Relaxed crystal structures

WMoS4 (P-6m2), relaxed in HSE06+D3:
{"group": "P-6m2", "cell": {"a": 3.116, "c": 13.02}, "sites": [["Mo", "1c", "1/3", "2/3", 0], ["W", "1f", "2/3", "1/3", 0.5], ["S", "2g", 0, 0, 0.1191], ["S", "2g", 0, 0, 0.3799]]}

WMoSe4 (P-6m2), relaxed in HSE06+D3:
{"group": "P-6m2", "cell": {"a": 3.234, "c": 13.692}, "sites": [["Mo", "1c", "1/3", "2/3", 0], ["W", "1f", "2/3", "1/3", 0.5], ["Se", "2g", 0, 0, 0.121], ["Se", "2g", 0, 0, 0.378]]}

WMoSe4 (R3m), relaxed in HSE06+D3:
{"group": "R3m", "cell": {"a": 3.234, "c": 39.276}, "sites": [["Mo", "3a", 0, 0, 0], ["W", "3a", 0, 0, 0.4925], ["Se", "3a", 0, 0, 0.3755], ["Se", "3a", 0, 0, 0.2912], ["Se", "3a", 0, 0, 0.1166], ["Se", "3a", 0, 0, 0.2017]]}
